Relaxed structures: P6/mmm BaAg5(0001) on Fm-3m BaF2(111)

4 cells of BaAg5(0001) on 7 of BaF2(111), with [2-1-10] along [2-31]; the film is strained by −1.1% and −1.1% in the plane and +1.2% along its normal. The learned potential PET-MAD placed the film on the substrate, for up to three pairs of terminations. DFT then relaxed up to 6 Å on each side of the interface, with the rest of the substrate held and the rest of the film rigid, and the same atoms of each slab alone.

The interface (60 Ag, 54 Ba and 84 F atoms), relaxed in r2SCAN+rVV10:
198
Lattice="-2.1762 11.3079 0 -8.7048 -7.5386 0 0 0 48" pbc="T T F"
F -6.528 -3.771 7.092
F -8.704 -0.002 7.092
F -4.352 -0.002 7.092
F -6.528 3.768 7.092
F -2.176 3.768 7.092
F -4.352 7.537 7.092
F -2.176 11.306 7.092
Ba -8.708 -2.518 7.918
Ba -4.355 -2.518 7.918
Ba -6.532 1.251 7.918
Ba -2.179 1.251 7.918
Ba -8.708 5.02 7.918
Ba -4.355 5.02 7.918
Ba -2.179 8.79 7.918
F -8.706 -5.029 8.825
F -6.529 -1.26 8.825
F -2.177 -1.26 8.825
F -8.706 2.509 8.825
F -4.353 2.509 8.825
F -6.529 6.278 8.825
F -2.177 6.278 8.825
F -8.704 -2.511 10.562
F -4.352 -2.511 10.562
F -6.528 1.258 10.562
F -2.175 1.258 10.562
F -8.704 5.028 10.562
F -4.352 5.028 10.562
F -2.175 8.797 10.562
Ba -8.709 -5.026 11.471
Ba -6.533 -1.257 11.471
Ba -2.181 -1.257 11.471
Ba -8.709 2.512 11.471
Ba -4.357 2.512 11.471
Ba -6.533 6.282 11.471
Ba -2.181 6.282 11.471
F -6.529 -3.769 12.372
F -8.705 0 12.372
F -4.352 0 12.372
F 0 0 12.372
F -6.529 3.769 12.372
F -2.176 3.769 12.372
F -4.352 7.539 12.372
F -8.705 -5.026 14.149
F -6.529 -1.256 14.149
F -2.176 -1.256 14.149
F -8.705 2.513 14.149
F -4.352 2.513 14.149
F -6.529 6.282 14.149
F -2.176 6.282 14.149
Ba -6.529 -3.769 15.038
Ba -8.705 0 15.038
Ba -4.352 0 15.038
Ba 0 0 15.038
Ba -6.529 3.769 15.038
Ba -2.176 3.769 15.038
Ba -4.352 7.539 15.038
F -8.705 -2.513 15.926
F -4.352 -2.513 15.926
F -6.529 1.256 15.926
F -2.176 1.256 15.926
F -8.705 5.026 15.926
F -4.352 5.026 15.926
F -2.176 8.795 15.926
F -6.529 -3.769 17.703
F -8.705 0 17.703
F -4.352 0 17.703
F 0 0 17.703
F -6.529 3.769 17.703
F -2.176 3.769 17.703
F -4.352 7.539 17.703
Ba -8.705 -2.513 18.591
Ba -4.352 -2.513 18.591
Ba -6.529 1.256 18.591
Ba -2.176 1.256 18.591
Ba -8.705 5.026 18.591
Ba -4.352 5.026 18.591
Ba -2.176 8.795 18.591
F -8.705 -5.026 19.48
F -6.529 -1.256 19.48
F -2.176 -1.256 19.48
F -8.705 2.513 19.48
F -4.352 2.513 19.48
F -6.529 6.282 19.48
F -2.176 6.282 19.48
F -8.705 -2.513 21.257
F -4.352 -2.513 21.257
F -6.529 1.256 21.257
F -2.176 1.256 21.257
F -8.705 5.026 21.257
F -4.352 5.026 21.257
F -2.176 8.795 21.257
Ba -2.158 -1.261 22.142
Ba -4.359 2.517 22.132
Ba -6.533 6.283 22.141
Ba -8.704 -5.016 22.157
Ba -6.55 -1.243 22.169
Ba -8.714 2.493 22.166
Ba -2.159 6.287 22.168
F -6.541 -3.74 23.037
F -4.343 -0.009 23.03
F -6.557 3.727 23.037
F -4.319 7.531 23.041
F -8.728 0.01 23.117
F -10.841 3.798 23.074
F -2.195 3.78 23.09
F -6.523 6.202 24.702
F -8.655 -4.972 24.832
F -2.014 -1.268 24.776
F -4.422 2.559 24.79
F -6.635 -1.175 24.855
F -8.742 2.475 24.91
F -2.147 6.277 24.893
Ba -4.261 -0.068 25.63
Ba -8.684 -7.439 25.73
Ba -6.516 -3.694 25.702
Ba -6.571 3.701 25.689
Ba -2.305 3.762 25.728
Ba -4.33 7.545 25.686
F -4.306 -2.555 26.047
Ba -8.719 -0.016 25.958
F -2.166 1.285 26.081
F -8.837 -2.7 26.738
F -2.247 8.952 26.74
F -6.319 1.156 26.751
F -4.884 5.264 26.843
F -8.082 5.427 26.923
Ba -6.466 5.908 28.976
Ba -9.236 -3.403 29.225
Ba -5.581 0.802 29.239
Ba -2.467 9.486 29.265
Ag -7.763 -6.327 29.399
Ag -6.205 -2.471 29.431
Ag -3.503 -1.825 29.389
Ag -2.131 1.068 29.398
Ag -8.059 2.841 29.439
Ag -3.774 3.571 29.399
Ag -2.951 6.304 29.441
Ag -8.718 -0.174 29.535
Ag -6.946 -4.346 31.594
Ag -5.955 3.273 31.607
Ag -4.358 7.867 31.609
Ag -7.529 -1.485 31.744
Ag -2.675 -0.546 31.717
Ag -0.505 1.344 31.75
Ag -4.818 -2.463 31.805
Ag -8.104 1.343 31.804
Ag -3.232 2.254 31.766
Ag -8.636 4.195 31.775
Ag -3.814 5.091 31.77
Ag -1.595 6.962 31.805
Ag -7.57 -5.823 34.012
Ag -6.535 -2.806 34.016
Ag -3.131 -2.121 34.013
Ag -8.639 -0.253 34.043
Ba -5.372 0.348 33.99
Ag -2.125 0.985 34.028
Ag -7.511 2.903 34.026
Ag -4.348 3.513 34.02
Ba -1.089 4.157 33.982
Ba -6.485 6.054 33.959
Ag -3.252 6.698 34.026
Ba -2.08 9.83 33.988
Ag -7.021 -4.324 36.323
Ag -4.845 -2.439 36.323
Ag -7.565 -1.497 36.323
Ag -2.669 -0.555 36.323
Ag -8.109 1.33 36.323
Ag -0.492 1.33 36.323
Ag -3.213 2.272 36.323
Ag -5.933 3.215 36.323
Ag -8.653 4.157 36.323
Ag -3.757 5.099 36.323
Ag -1.58 6.984 36.323
Ag -4.301 7.926 36.323
Ag -7.561 -5.892 38.597
Ag -6.477 -2.748 38.596
Ag -3.209 -2.123 38.597
Ag -8.649 -0.238 38.597
Ag -2.125 1.021 38.596
Ag -7.565 2.906 38.596
Ag -4.297 3.531 38.597
Ag -3.213 6.675 38.596
Ba -5.389 0.388 38.749
Ba -1.036 4.157 38.749
Ba -6.477 6.042 38.749
Ba -2.125 9.811 38.749
Ag -7.027 -4.32 40.871
Ag -4.849 -2.436 40.873
Ag -7.572 -1.497 40.873
Ag -2.674 -0.551 40.871
Ag -8.115 1.333 40.871
Ag -0.497 1.333 40.873
Ag -3.22 2.272 40.873
Ag -5.938 3.218 40.873
Ag -8.66 4.157 40.873
Ag -3.762 5.103 40.871
Ag -1.585 6.987 40.873
Ag -4.308 7.926 40.873

The strained slab of P6/mmm BaAg5(0001) alone (60 Ag and 12 Ba atoms), relaxed in r2SCAN+rVV10:
72
Lattice="-2.1762 11.3079 0 -8.7048 -7.5386 0 0 0 25.6" pbc="T T F"
Ba -4.991 0.307 6.799
Ba -6.828 5.842 6.775
Ba -1.129 4.526 6.967
Ba -2.109 9.777 7.311
Ag -7.861 -5.647 7.448
Ag -3.314 -2.486 7.447
Ag -1.928 1.319 7.44
Ag -6.476 -2.675 7.453
Ag -8.21 -0.121 7.456
Ag -7.315 2.605 7.452
Ag -4.378 3.605 7.452
Ag -3.68 6.616 7.455
Ag -2.677 -0.538 9.545
Ag -8.653 4.18 9.573
Ag -1.585 7 9.579
Ag -6.993 -4.309 9.699
Ag -4.858 -2.397 9.735
Ag -3.232 2.281 9.693
Ag -3.709 5.094 9.742
Ag -7.604 -1.513 9.756
Ag -0.484 1.295 9.814
Ag -8.191 1.377 9.789
Ag -5.94 3.266 9.751
Ag -4.252 7.986 9.799
Ba -5.459 0.418 11.895
Ba -1.026 4.11 11.92
Ba -6.419 6.099 11.888
Ag -7.471 -5.871 11.997
Ag -6.486 -2.768 12.017
Ag -3.219 -2.005 11.994
Ag -8.708 -0.245 12.006
Ag -2.216 0.963 11.989
Ag -7.587 2.971 12.005
Ag -4.294 3.547 12.017
Ag -3.146 6.652 12.005
Ba -2.129 9.842 11.989
Ag -7.023 -4.307 14.301
Ag -4.847 -2.422 14.301
Ag -7.567 -1.48 14.301
Ag -2.671 -0.537 14.301
Ag -8.111 1.347 14.301
Ag -0.494 1.347 14.301
Ag -3.215 2.29 14.301
Ag -5.935 3.232 14.301
Ag -8.655 4.174 14.301
Ag -3.759 5.117 14.301
Ag -1.582 7.001 14.301
Ag -4.303 7.944 14.301
Ag -7.563 -5.875 16.575
Ag -6.479 -2.731 16.574
Ag -3.211 -2.106 16.575
Ag -8.651 -0.221 16.575
Ag -2.127 1.039 16.574
Ag -7.567 2.923 16.574
Ag -4.299 3.548 16.575
Ag -3.215 6.693 16.574
Ba -5.391 0.405 16.727
Ba -1.038 4.174 16.727
Ba -6.479 6.059 16.727
Ba -2.127 9.828 16.727
Ag -7.029 -4.303 18.85
Ag -2.676 -0.534 18.85
Ag -8.117 1.351 18.85
Ag -3.764 5.12 18.85
Ag -4.851 -2.419 18.851
Ag -7.574 -1.479 18.851
Ag -0.499 1.351 18.851
Ag -3.222 2.29 18.851
Ag -5.94 3.235 18.851
Ag -8.662 4.174 18.851
Ag -1.587 7.005 18.851
Ag -4.31 7.944 18.851

The interface (60 Ag, 54 Ba and 84 F atoms), relaxed in r2SCAN+rVV10:
198
Lattice="-2.1762 11.3079 0 -8.7048 -7.5386 0 0 0 48" pbc="T T F"
F -6.528 -3.771 7.163
F -8.704 -0.002 7.163
F -4.352 -0.002 7.163
F -6.528 3.768 7.163
F -2.176 3.768 7.163
F -4.352 7.537 7.163
F -2.176 11.306 7.163
Ba -8.708 -2.518 7.988
Ba -4.355 -2.518 7.988
Ba -6.532 1.251 7.988
Ba -2.179 1.251 7.988
Ba -8.708 5.02 7.988
Ba -4.355 5.02 7.988
Ba -2.179 8.79 7.988
F -8.706 -5.029 8.896
F -6.529 -1.26 8.896
F -2.177 -1.26 8.896
F -8.706 2.509 8.896
F -4.353 2.509 8.896
F -6.529 6.278 8.896
F -2.177 6.278 8.896
F -8.704 -2.511 10.632
F -4.352 -2.511 10.632
F -6.528 1.258 10.632
F -2.175 1.258 10.632
F -8.704 5.028 10.632
F -4.352 5.028 10.632
F -2.175 8.797 10.632
Ba -8.709 -5.026 11.542
Ba -6.533 -1.257 11.542
Ba -2.181 -1.257 11.542
Ba -8.709 2.512 11.542
Ba -4.357 2.512 11.542
Ba -6.533 6.282 11.542
Ba -2.181 6.282 11.542
F -6.529 -3.769 12.443
F -8.705 0 12.443
F -4.352 0 12.443
F 0 0 12.443
F -6.529 3.769 12.443
F -2.176 3.769 12.443
F -4.352 7.539 12.443
F -8.705 -5.026 14.22
F -6.529 -1.256 14.22
F -2.176 -1.256 14.22
F -8.705 2.513 14.22
F -4.352 2.513 14.22
F -6.529 6.282 14.22
F -2.176 6.282 14.22
Ba -6.529 -3.769 15.108
Ba -8.705 0 15.108
Ba -4.352 0 15.108
Ba 0 0 15.108
Ba -6.529 3.769 15.108
Ba -2.176 3.769 15.108
Ba -4.352 7.539 15.108
F -8.705 -2.513 15.997
F -4.352 -2.513 15.997
F -6.529 1.256 15.997
F -2.176 1.256 15.997
F -8.705 5.026 15.997
F -4.352 5.026 15.997
F -2.176 8.795 15.997
F -6.529 -3.769 17.773
F -8.705 0 17.773
F -4.352 0 17.773
F 0 0 17.773
F -6.529 3.769 17.773
F -2.176 3.769 17.773
F -4.352 7.539 17.773
Ba -8.705 -2.513 18.662
Ba -4.352 -2.513 18.662
Ba -6.529 1.256 18.662
Ba -2.176 1.256 18.662
Ba -8.705 5.026 18.662
Ba -4.352 5.026 18.662
Ba -2.176 8.795 18.662
F -8.705 -5.026 19.55
F -6.529 -1.256 19.55
F -2.176 -1.256 19.55
F -8.705 2.513 19.55
F -4.352 2.513 19.55
F -6.529 6.282 19.55
F -2.176 6.282 19.55
F -8.705 -2.513 21.327
F -4.352 -2.513 21.327
F -6.529 1.256 21.327
F -2.176 1.256 21.327
F -8.705 5.026 21.327
F -4.352 5.026 21.327
F -2.176 8.795 21.327
Ba -8.701 -5.025 22.219
Ba -6.524 -1.257 22.225
Ba -2.177 -1.262 22.229
Ba -8.705 2.514 22.221
Ba -4.354 2.51 22.217
Ba -6.532 6.286 22.23
Ba -2.179 6.285 22.219
F -6.531 -3.761 23.145
F -8.699 0.001 23.121
F -4.346 -0.004 23.14
F -0.003 -0.002 23.127
F -6.53 3.775 23.124
F -2.176 3.769 23.105
F -4.356 7.531 23.146
F -8.69 -5.023 24.861
F -2.167 -1.282 24.882
F -6.522 -1.242 24.881
F -8.702 2.515 24.872
F -4.367 2.51 24.856
F -6.548 6.288 24.883
F -2.168 6.294 24.862
Ba -2.178 3.765 25.74
Ba -6.553 -3.745 25.801
Ba -8.688 -0.002 25.761
Ba -4.322 0.009 25.792
Ba -0.012 -0.001 25.767
Ba -6.525 3.783 25.767
Ba -4.357 7.508 25.804
F -2.16 1.274 26.539
F -8.743 -2.499 26.617
F -4.364 -2.523 26.561
F -6.505 1.296 26.62
F -8.73 5.03 26.603
F -4.339 5.002 26.581
F -2.147 8.763 26.6
Ag -6.834 -5.873 29.048
Ag -5.77 1.675 29.05
Ag -4.643 -3.969 29.134
Ag -0.866 2.601 29.106
Ag -3.588 3.565 29.112
Ag -1.37 5.437 29.061
Ag -1.958 8.278 29.053
Ag -2.5 -2.056 29.168
Ag -5.214 -1.16 29.173
Ag -7.918 -0.223 29.212
Ag -0.336 -0.202 29.237
Ag -6.28 4.526 29.203
Ba -7.398 -2.989 31.222
Ba -2.986 0.737 31.222
Ba -8.477 2.615 31.239
Ba -4.154 6.351 31.215
Ag -8.403 -6.123 31.392
Ag -4.124 -2.426 31.424
Ag -9.654 -0.52 31.372
Ag -6.235 0.177 31.406
Ag -5.21 3.156 31.385
Ag -1.932 3.908 31.367
Ag -7.455 5.801 31.391
Ag -3.012 9.458 31.411
Ag -7.934 -0.205 33.637
Ag -0.307 -0.203 33.647
Ag -6.295 4.504 33.638
Ag -6.838 -5.856 33.69
Ag -4.664 -3.981 33.681
Ag -2.483 -2.091 33.677
Ag -5.207 -1.145 33.674
Ag -5.75 1.679 33.7
Ag -0.854 2.627 33.654
Ag -3.573 3.562 33.65
Ag -1.401 5.447 33.663
Ag -1.94 8.268 33.691
Ag -8.47 -6.174 35.973
Ba -7.382 -3.033 35.973
Ag -4.118 -2.405 35.973
Ag -9.558 -0.521 35.973
Ag -6.294 0.108 35.973
Ba -3.03 0.736 35.973
Ba -8.47 2.621 35.973
Ag -5.206 3.249 35.973
Ag -1.942 3.877 35.973
Ag -7.382 5.762 35.973
Ba -4.118 6.39 35.973
Ag -3.03 9.531 35.973
Ag -6.834 -5.854 38.267
Ag -4.653 -3.979 38.262
Ag -2.482 -2.085 38.267
Ag -5.202 -1.144 38.264
Ag -7.922 -0.2 38.267
Ag -0.301 -0.209 38.262
Ag -5.742 1.675 38.262
Ag -0.85 2.625 38.264
Ag -3.57 3.569 38.267
Ag -6.29 4.51 38.264
Ag -1.389 5.445 38.262
Ag -1.938 8.279 38.264
Ag -8.479 -6.168 40.542
Ag -4.127 -2.399 40.542
Ag -9.567 -0.515 40.542
Ag -5.215 3.255 40.542
Ag -6.294 0.114 40.562
Ag -1.942 3.883 40.562
Ag -7.382 5.768 40.562
Ag -3.03 9.537 40.562
Ba -7.386 -3.029 40.843
Ba -3.033 0.74 40.843
Ba -8.474 2.625 40.843
Ba -4.121 6.394 40.843

The strained slab of P6/mmm BaAg5(0001) alone (60 Ag and 12 Ba atoms), relaxed in r2SCAN+rVV10:
72
Lattice="-2.1762 11.3079 0 -8.7048 -7.5386 0 0 0 25.6" pbc="T T F"
Ag -6.838 -5.858 6.948
Ag -4.662 -3.974 6.941
Ag -2.485 -2.089 6.948
Ag -5.206 -1.147 6.948
Ag -7.926 -0.205 6.948
Ag -0.309 -0.205 6.941
Ag -5.75 1.68 6.941
Ag -0.853 2.622 6.948
Ag -3.573 3.565 6.948
Ag -6.294 4.507 6.948
Ag -1.397 5.449 6.941
Ag -1.941 8.276 6.948
Ba -7.381 -3.032 8.992
Ba -3.029 0.738 8.992
Ba -8.47 2.622 8.992
Ba -4.117 6.392 8.992
Ag -8.476 -6.192 9.215
Ag -4.124 -2.422 9.215
Ag -9.564 -0.538 9.215
Ag -6.287 0.127 9.215
Ag -5.212 3.232 9.215
Ag -1.935 3.896 9.215
Ag -7.375 5.781 9.215
Ag -3.023 9.55 9.215
Ag -6.836 -5.859 11.479
Ag -4.66 -3.975 11.488
Ag -2.483 -2.09 11.479
Ag -5.204 -1.148 11.479
Ag -7.924 -0.205 11.479
Ag -0.307 -0.206 11.488
Ag -5.748 1.679 11.488
Ag -0.851 2.622 11.479
Ag -3.572 3.564 11.479
Ag -6.292 4.506 11.479
Ag -1.395 5.448 11.488
Ag -1.939 8.276 11.479
Ag -8.466 -6.175 13.787
Ba -7.378 -3.033 13.787
Ag -4.114 -2.405 13.787
Ag -9.555 -0.521 13.787
Ag -6.29 0.108 13.787
Ba -3.026 0.736 13.787
Ba -8.466 2.62 13.787
Ag -5.202 3.249 13.787
Ag -1.938 3.877 13.787
Ag -7.378 5.762 13.787
Ba -4.114 6.39 13.787
Ag -3.026 9.531 13.787
Ag -6.831 -5.854 16.081
Ag -4.65 -3.979 16.076
Ag -2.478 -2.085 16.081
Ag -5.199 -1.144 16.077
Ag -7.919 -0.2 16.081
Ag -0.297 -0.209 16.076
Ag -5.738 1.675 16.076
Ag -0.846 2.625 16.077
Ag -3.566 3.569 16.081
Ag -6.287 4.51 16.077
Ag -1.385 5.444 16.076
Ag -1.934 8.279 16.077
Ag -8.475 -6.169 18.356
Ag -4.123 -2.399 18.356
Ag -9.563 -0.515 18.356
Ag -6.291 0.114 18.375
Ag -5.211 3.255 18.356
Ag -1.938 3.883 18.375
Ag -7.379 5.768 18.375
Ag -3.026 9.537 18.375
Ba -7.382 -3.029 18.657
Ba -3.03 0.74 18.657
Ba -8.47 2.625 18.657
Ba -4.118 6.394 18.657
